Relaxed structures from a DFT study of O on As's site at the Ga core of the 90° Shockley partial in GaAs (F-43m)

They can include metastable forms and reference structures, such as a clean host or a free molecule. Learned potentials proposed many of the starting structures, and made any amorphous part.

The defect in the dipole's cell (As287Ga288O, net moment 1 μB), relaxed in r2SCAN:
576
Lattice="19.6274 -19.6999 0.0151 21.968 19.6999 -0.0305 0 0 16.0337" pbc="T T T"
As 20.451 -16.817 0.022
Ga 22.729 -15.973 0.026
As 15.684 -13.532 0.019
As 22.626 -13.519 0.014
Ga 18.003 -12.708 0.018
Ga 24.901 -12.65 0.008
As 10.985 -10.264 0.029
As 17.971 -10.247 0.012
As 24.879 -10.213 0.001
Ga 20.29 -9.428 0.007
As 20.325 -6.969 0.004
Ga 8.616 -6.204 0.046
Ga 29.514 -6.194 0.006
Ga 15.706 -6.138 0
Ga 22.642 -6.145 -0.002
As 29.572 -3.739 -0.005
Ga 18.186 -2.863 -0.004
As 3.604 -0.38 0.038
As 18.508 -0.418 -0.007
Ga 1.218 0.435 0.011
As 35.457 2.822 0.014
As 21.129 2.874 -0.01
Ga 16.612 3.741 -0.007
Ga 37.766 3.709 0.002
As 30.605 6.094 0.023
As 16.696 6.179 -0.003
As 23.577 6.162 -0.007
Ga 32.943 6.944 0.004
Ga 18.993 6.992 -0.007
Ga 25.91 6.966 -0.003
As 19.023 9.442 -0.001
As 25.946 9.43 -0.001
Ga 14.431 10.209 0.016
Ga 28.273 10.237 0.009
Ga 21.324 10.269 -0.005
As 21.298 12.726 -0.004
As 28.252 12.706 0.006
Ga 16.696 13.473 -0.01
Ga 23.603 13.554 -0.002
As 23.518 16.013 -0.012
Ga 18.866 16.802 -0.01
As 8.554 -3.735 0.106
Ga 3.853 -2.836 0.053
Ga 30.597 3.605 0.064
As 14.411 12.647 0.053
Ga 31.888 -3.012 0.184
Ga 13.806 0.592 0.238
As 32.45 -0.624 0.681
Ga 11.537 0.59 1.297
As 34.725 -0.611 1.766
Ga 12.187 -6.057 1.948
As 12.241 -3.57 1.862
As 28.776 -0.473 1.916
Ga 24.317 0.426 1.922
As 10.942 2.927 1.893
Ga 8.701 7.014 1.941
As 16.993 -16.819 2.025
Ga 19.293 -15.986 2.028
As 19.174 -13.532 2.019
As 26.042 -13.502 1.985
Ga 14.473 -12.75 2.024
Ga 21.474 -12.704 2.016
As 14.468 -10.265 2.015
As 21.44 -10.25 2.009
As 28.307 -10.256 1.982
Ga 30.618 -9.506 1.993
Ga 9.824 -9.418 2.042
Ga 16.802 -9.432 2.017
Ga 23.74 -9.42 2.009
As 30.611 -7.081 1.996
As 16.84 -6.963 2.019
As 23.769 -6.971 2.002
As 9.846 -6.927 2.047
Ga 26.077 -6.168 1.992
Ga 19.177 -6.147 2.009
As 19.301 -3.687 2.012
As 26.167 -3.713 1.985
Ga 35.116 -3.029 2.009
Ga 21.638 -2.853 1.993
Ga 28.474 -2.931 1.993
Ga 14.682 -2.803 1.977
As 15.16 -0.387 2.037
As 21.956 -0.405 1.976
Ga 17.462 0.418 2.017
Ga 39.315 0.429 1.982
As 4.225 2.873 2.017
As 17.698 2.872 1.997
As 24.63 2.872 1.978
Ga 34.16 3.56 2.013
Ga 20.005 3.702 1.996
Ga 27.009 3.659 1.987
Ga 6.471 3.757 1.963
Ga 13.191 3.811 1.963
As 27.087 6.131 1.995
As 34.104 6.065 2.002
As 13.261 6.231 1.994
As 20.118 6.157 1.998
Ga 29.437 6.93 2.034
Ga 15.567 6.984 2.002
Ga 22.43 6.985 1.999
As 15.581 9.42 2.016
As 22.47 9.443 2.002
As 29.464 9.42 2.015
Ga 17.871 10.248 2.005
Ga 24.786 10.262 2.004
As 17.838 12.696 2.008
As 24.765 12.724 2.005
Ga 20.126 13.53 2
Ga 27.081 13.55 2.016
As 20.026 15.984 1.993
Ga 22.307 16.826 1.988
As 22.028 19.286 1.97
Ga 32.898 -6.302 2.1
As 5.026 -3.688 2.053
Ga 7.312 -2.773 2.095
As 7.013 -0.318 2.098
Ga 4.645 0.426 2.105
As 31.709 2.764 2.118
As 32.864 -3.875 2.209
Ga 31.032 0.381 2.393
As 11.732 -0.362 3.632
Ga 11.184 -2.747 3.919
As 38.109 -0.428 3.93
Ga 27.647 0.392 3.891
Ga 35.71 0.402 3.927
Ga 9.842 3.806 3.925
As 9.842 6.235 3.938
As 20.437 -16.824 4.035
Ga 22.722 -15.987 4.035
As 15.678 -13.548 4.023
As 22.615 -13.538 4.02
Ga 17.998 -12.72 4.02
Ga 24.907 -12.72 4.009
As 10.987 -10.276 4.039
As 17.971 -10.259 4.016
As 24.865 -10.274 4.005
Ga 27.16 -9.475 3.992
Ga 13.307 -9.393 4.011
Ga 20.288 -9.435 4.012
As 20.325 -6.978 4.008
As 27.159 -7.043 3.996
As 13.326 -6.9 3.989
Ga 29.471 -6.333 4
Ga 15.682 -6.107 4.021
Ga 22.638 -6.147 4.003
Ga 8.668 -6.004 4.035
As 29.463 -3.92 3.981
As 36.237 -3.756 4.042
As 22.754 -3.692 3.995
As 15.772 -3.64 4.027
As 8.695 -3.488 4.036
Ga 3.78 -2.881 4.042
Ga 25.071 -2.874 3.985
Ga 18.155 -2.844 4.012
As 3.443 -0.428 4.043
As 25.339 -0.422 3.962
Ga 1.128 0.421 4.02
Ga 14.031 0.403 4.039
Ga 20.849 0.424 4.01
As 28.148 2.82 4.014
As 35.421 2.848 4.005
As 14.269 2.873 3.953
As 21.142 2.874 3.995
As 7.559 3.003 3.987
Ga 16.567 3.689 3.997
Ga 23.479 3.699 3.988
Ga 37.756 3.692 3.991
As 16.673 6.142 4.006
As 23.591 6.161 3.996
Ga 32.944 6.928 4.017
Ga 12.134 7.018 3.996
Ga 18.974 6.967 4.003
Ga 25.925 6.978 3.998
As 12.13 9.443 4.001
As 19.007 9.419 4.007
As 25.97 9.449 4.002
Ga 14.441 10.198 4.029
Ga 21.306 10.25 4.006
Ga 28.302 10.286 4.012
As 21.272 12.706 4.006
As 28.31 12.773 4.009
Ga 16.691 13.495 4.02
Ga 23.572 13.528 4.005
As 23.458 15.982 4.001
Ga 18.858 16.819 3.991
As 18.494 -0.4 4.061
Ga 30.573 3.604 4.116
As 30.596 6.091 4.065
As 14.427 12.624 4.066
Ga 31.678 -3.047 4.208
Ga 8.066 0.62 4.255
As 31.153 -0.642 4.683
Ga 10.291 0.604 5.323
As 28.862 -0.632 5.744
As 10.928 2.924 5.903
As 16.957 -16.828 6.033
Ga 19.263 -15.997 6.033
As 19.158 -13.54 6.029
As 26.042 -13.506 6.026
Ga 14.51 -12.711 6.029
Ga 21.464 -12.718 6.024
As 21.429 -10.263 6.018
As 28.308 -10.259 5.996
As 14.487 -10.239 6.012
Ga 30.611 -9.482 6.02
Ga 9.817 -9.401 6.035
Ga 16.816 -9.425 6.018
Ga 23.731 -9.442 6.007
As 30.605 -7.056 6.027
As 16.854 -6.963 6.01
As 23.752 -6.992 6.007
As 9.828 -6.903 6.034
Ga 26.059 -6.203 6.002
Ga 12.174 -6.054 6.011
Ga 19.186 -6.146 6.011
As 26.122 -3.756 5.996
As 5.007 -3.706 6.025
As 19.31 -3.691 6.003
As 12.224 -3.565 6.007
Ga 28.424 -3.035 5.968
Ga 21.646 -2.858 6.001
Ga 35.073 -2.92 6.033
Ga 7.303 -2.803 6.024
As 34.778 -0.461 5.981
As 21.963 -0.411 6.008
Ga 24.289 0.435 5.986
Ga 39.245 0.415 5.968
As 4.226 2.876 6.022
As 17.682 2.868 6.006
As 24.613 2.88 6
Ga 13.22 3.718 5.968
Ga 20.003 3.69 5.998
Ga 26.976 3.688 5.993
Ga 34.239 3.672 6.049
Ga 6.486 3.753 6.024
As 20.116 6.149 6.005
As 34.159 6.139 6.019
As 13.252 6.166 5.986
As 27.076 6.151 6.009
Ga 8.704 7.006 5.958
Ga 15.55 6.965 6.012
Ga 22.43 6.973 6.001
Ga 29.423 6.959 6.045
As 15.573 9.406 6.033
As 22.468 9.432 6.006
As 29.459 9.439 6.023
Ga 17.864 10.234 6.012
Ga 24.783 10.25 6.005
As 17.834 12.681 6.018
As 24.753 12.709 6.004
Ga 20.114 13.532 6.008
Ga 27.066 13.539 6.003
As 20.006 15.988 6.004
Ga 22.285 16.825 6.002
As 21.976 19.283 5.987
Ga 32.901 -6.284 6.078
As 32.863 -3.858 6.147
Ga 14.636 -2.777 6.053
As 6.76 -0.391 6.104
Ga 4.48 0.416 6.068
Ga 17.307 0.424 6.065
As 31.904 2.824 6.124
As 14.911 -0.328 6.189
Ga 32.489 0.428 6.404
As 10.177 -0.391 7.634
Ga 10.815 -2.771 7.915
As 25.492 -0.421 7.926
Ga 27.893 0.406 7.877
Ga 9.861 3.78 7.921
As 20.427 -16.826 8.036
Ga 22.711 -15.991 8.031
As 15.681 -13.539 8.038
As 22.618 -13.536 8.026
Ga 17.999 -12.713 8.037
Ga 24.899 -12.681 8.015
As 10.986 -10.265 8.039
As 17.969 -10.25 8.028
As 24.872 -10.24 8.013
Ga 13.317 -9.421 8.02
Ga 20.287 -9.429 8.022
Ga 27.176 -9.447 8.001
As 20.322 -6.97 8.019
As 27.188 -7.006 8.009
As 13.356 -6.945 7.991
Ga 29.49 -6.225 8.026
Ga 8.592 -6.117 8.036
Ga 15.705 -6.138 8.017
Ga 22.639 -6.146 8.012
As 29.527 -3.784 8.01
As 36.221 -3.761 8.028
As 8.504 -3.656 8.043
As 15.828 -3.681 8.007
As 22.758 -3.687 8.008
Ga 3.806 -2.869 8.03
Ga 18.187 -2.862 8.013
Ga 25.081 -2.863 7.998
As 18.506 -0.417 8.018
As 38.233 -0.429 8.013
Ga 20.834 0.425 7.998
Ga 35.897 0.353 8.008
As 28.186 2.848 7.972
As 35.448 2.81 8.035
As 7.619 2.883 8.012
As 21.13 2.873 8.008
As 14.346 3.002 8.004
Ga 23.466 3.704 8.004
Ga 37.751 3.699 8.023
Ga 16.63 3.755 8.011
As 30.604 6.094 8.043
As 9.836 6.211 7.957
As 16.704 6.189 8.017
As 23.578 6.16 8.011
Ga 32.944 6.94 8.024
Ga 12.135 6.988 7.986
Ga 18.998 6.996 8.01
Ga 25.911 6.967 8.015
As 12.135 9.416 7.997
As 19.021 9.442 8.017
As 25.947 9.43 8.015
Ga 14.43 10.219 8.036
Ga 28.274 10.248 8.027
Ga 21.319 10.265 8.01
As 21.283 12.719 8.011
As 28.25 12.715 8.013
Ga 16.683 13.498 8.016
Ga 23.583 13.54 8.007
As 23.477 15.995 8.003
Ga 18.851 16.811 8.014
As 3.456 -0.42 8.102
Ga 1.119 0.417 8.051
Ga 7.906 0.408 8.128
Ga 30.596 3.604 8.088
As 14.405 12.656 8.076
Ga 31.816 -3.01 8.177
Ga 13.872 0.621 8.28
As 32.297 -0.658 8.577
Ga 11.62 0.629 9.297
As 12.248 -3.568 9.864
As 34.696 -0.525 9.93
Ga 24.319 0.424 9.941
As 10.958 2.943 9.906
As 16.989 -16.823 10.048
Ga 19.287 -15.989 10.046
As 19.173 -13.534 10.037
As 26.041 -13.5 10.006
Ga 14.472 -12.753 10.042
Ga 21.473 -12.707 10.028
As 14.469 -10.267 10.03
As 21.438 -10.253 10.023
As 28.309 -10.257 10.001
Ga 30.619 -9.501 10.013
Ga 9.822 -9.413 10.046
Ga 16.802 -9.433 10.033
Ga 23.737 -9.422 10.016
As 30.614 -7.076 10.015
As 16.841 -6.964 10.034
As 23.764 -6.973 10.015
As 9.844 -6.918 10.018
Ga 26.071 -6.173 10.009
Ga 12.19 -6.053 9.964
Ga 19.178 -6.148 10.026
As 5.023 -3.684 10.039
As 19.302 -3.688 10.028
As 26.158 -3.719 10.006
Ga 21.64 -2.854 10.011
Ga 28.464 -2.936 10.011
Ga 35.116 -2.923 10.043
Ga 14.689 -2.808 9.992
As 28.751 -0.479 9.958
As 21.958 -0.406 9.995
Ga 39.327 0.423 10.03
As 4.226 2.872 10.015
As 17.701 2.871 10.017
As 24.631 2.871 9.997
Ga 34.174 3.545 10.043
Ga 20.008 3.701 10.015
Ga 27.011 3.659 10.005
Ga 6.473 3.76 9.983
Ga 13.201 3.831 9.98
As 27.088 6.131 10.013
As 34.107 6.056 10.021
As 13.267 6.246 10.012
As 20.121 6.157 10.015
Ga 8.701 7.012 9.961
Ga 15.572 6.995 10.021
Ga 22.431 6.985 10.015
As 15.583 9.429 10.035
As 22.471 9.444 10.017
As 29.465 9.42 10.03
Ga 17.872 10.256 10.022
Ga 24.786 10.265 10.017
As 17.839 12.702 10.023
As 24.763 12.727 10.015
Ga 20.126 13.536 10.018
Ga 27.078 13.554 10.015
As 20.027 15.988 10.013
Ga 22.308 16.828 10.013
Ga 32.893 -6.261 10.117
Ga 7.312 -2.775 10.066
As 15.166 -0.395 10.089
Ga 4.65 0.424 10.077
Ga 17.466 0.416 10.052
As 31.719 2.745 10.131
Ga 29.44 6.928 10.054
As 22.038 19.287 10.05
As 32.868 -3.833 10.202
As 7.015 -0.332 10.32
Ga 31.026 0.359 10.37
As 11.644 -0.326 11.652
Ga 11.238 -2.736 11.93
Ga 27.633 0.397 11.918
Ga 35.841 0.401 11.911
Ga 9.827 3.772 11.939
Ga 22.734 -15.978 12.037
As 15.687 -13.539 12.042
As 22.62 -13.529 12.032
Ga 18.004 -12.712 12.038
Ga 24.903 -12.691 12.012
As 10.987 -10.277 12.045
As 17.975 -10.254 12.033
As 24.864 -10.252 12.017
Ga 27.164 -9.468 12.007
Ga 13.308 -9.397 12.025
Ga 20.291 -9.433 12.028
As 20.327 -6.977 12.025
As 27.163 -7.037 12.013
As 13.329 -6.905 12.001
Ga 29.473 -6.325 12.014
Ga 8.688 -6.074 12.031
Ga 15.686 -6.111 12.037
Ga 22.639 -6.147 12.019
As 29.47 -3.913 11.999
As 36.251 -3.751 12.041
As 22.755 -3.693 12.014
As 15.778 -3.646 12.042
As 8.749 -3.537 11.979
Ga 25.071 -2.876 12.007
Ga 3.826 -2.838 12.024
Ga 18.16 -2.847 12.03
As 25.331 -0.423 11.987
As 38.202 -0.425 12.011
Ga 20.855 0.424 12.031
As 28.149 2.82 12.032
As 35.447 2.845 12.037
As 14.264 2.876 11.969
As 21.143 2.875 12.015
As 7.528 2.989 12.024
Ga 16.566 3.688 12.014
Ga 23.48 3.701 12.006
Ga 37.764 3.703 12.014
As 16.674 6.143 12.023
As 9.834 6.211 11.956
As 23.592 6.164 12.013
Ga 32.946 6.927 12.027
Ga 12.125 7.011 12.014
Ga 18.976 6.97 12.018
Ga 25.925 6.979 12.014
As 12.128 9.44 12.02
As 19.014 9.424 12.02
As 25.97 9.452 12.016
Ga 14.437 10.207 12.044
Ga 21.314 10.261 12.021
Ga 28.302 10.279 12.028
As 21.289 12.719 12.022
As 28.311 12.77 12.013
Ga 16.694 13.503 12.033
Ga 23.592 13.549 12.016
As 23.499 16.008 12.02
Ga 18.877 16.821 12.018
As 20.453 -16.819 12.052
As 3.598 -0.379 12.125
As 18.503 -0.403 12.087
Ga 1.225 0.435 12.075
Ga 13.979 0.411 12.063
Ga 30.583 3.583 12.127
As 30.601 6.078 12.082
As 14.426 12.637 12.077
Ga 31.687 -3.036 12.211
Ga 7.856 0.594 12.599
As 31.18 -0.634 12.72
Ga 10.212 0.566 13.408
As 28.874 -0.618 13.759
As 34.841 -0.463 13.946
As 10.906 2.894 13.922
As 19.168 -13.531 14.046
As 26.043 -13.428 14.038
Ga 14.512 -12.706 14.043
Ga 21.472 -12.71 14.04
As 21.434 -10.256 14.035
As 14.488 -10.236 14.028
As 28.319 -10.242 14.011
Ga 30.62 -9.468 14.038
Ga 9.824 -9.423 14.049
Ga 16.818 -9.424 14.035
Ga 23.734 -9.429 14.024
As 16.856 -6.963 14.028
As 23.758 -6.982 14.025
As 30.615 -7.042 14.042
Ga 26.066 -6.194 14.019
Ga 12.184 -6.066 14.026
Ga 19.188 -6.148 14.028
As 19.311 -3.693 14.022
As 26.136 -3.749 14.017
As 5.051 -3.639 14.042
As 12.24 -3.574 14.02
Ga 7.464 -3.286 14.027
Ga 28.439 -3.018 13.983
Ga 21.647 -2.86 14.02
Ga 35.101 -2.926 14.03
As 21.965 -0.413 14.028
Ga 24.285 0.438 14.007
Ga 39.335 0.432 13.998
As 4.251 2.934 14.039
As 17.679 2.869 14.023
As 24.614 2.882 14.017
Ga 13.203 3.703 13.983
Ga 20.002 3.694 14.016
Ga 26.976 3.691 14.007
Ga 6.487 3.858 14.024
As 34.16 6.146 14.035
As 13.242 6.154 14.003
As 20.119 6.155 14.021
As 27.076 6.153 14.025
Ga 8.72 7.024 13.973
Ga 15.542 6.959 14.026
Ga 22.435 6.984 14.017
As 15.572 9.403 14.044
As 22.479 9.447 14.022
As 29.46 9.433 14.038
Ga 17.868 10.229 14.025
Ga 24.799 10.267 14.022
As 17.847 12.675 14.024
As 24.778 12.74 14.021
Ga 20.129 13.532 14.026
Ga 27.104 13.551 14.021
As 20.036 15.987 14.022
Ga 22.317 16.832 14.023
As 22.052 19.291 14.022
As 16.981 -16.819 14.054
Ga 19.285 -15.986 14.052
As 9.839 -6.928 14.05
Ga 32.911 -6.272 14.093
Ga 14.651 -2.78 14.069
Ga 17.301 0.426 14.078
Ga 4.78 0.519 14.106
As 31.923 2.812 14.149
Ga 34.255 3.682 14.056
Ga 29.425 6.952 14.057
As 32.883 -3.841 14.156
As 14.895 -0.329 14.196
O 6.664 0.147 14.174
Ga 32.591 0.427 14.417
As 10.051 -0.436 15.657
Ga 10.841 -2.794 15.929
As 25.491 -0.418 15.942
Ga 7.709 0.431 15.85
Ga 27.889 0.412 15.884
Ga 35.947 0.381 15.926
Ga 9.852 3.765 15.937
Ga 13.317 -9.424 16.037
Ga 27.188 -9.427 16.017
As 27.208 -6.982 16.025
As 13.358 -6.947 16.011
As 36.241 -3.787 16.023
As 15.828 -3.682 16.029
As 22.762 -3.686 16.027
Ga 25.084 -2.86 16.014
As 38.257 -0.433 16.006
Ga 20.833 0.426 16.011
As 7.588 2.913 15.985
As 28.186 2.852 15.987
As 14.323 2.975 16.018
Ga 23.465 3.706 16.019
As 9.831 6.201 15.973
Ga 12.13 6.979 16.005
As 12.134 9.41 16.012
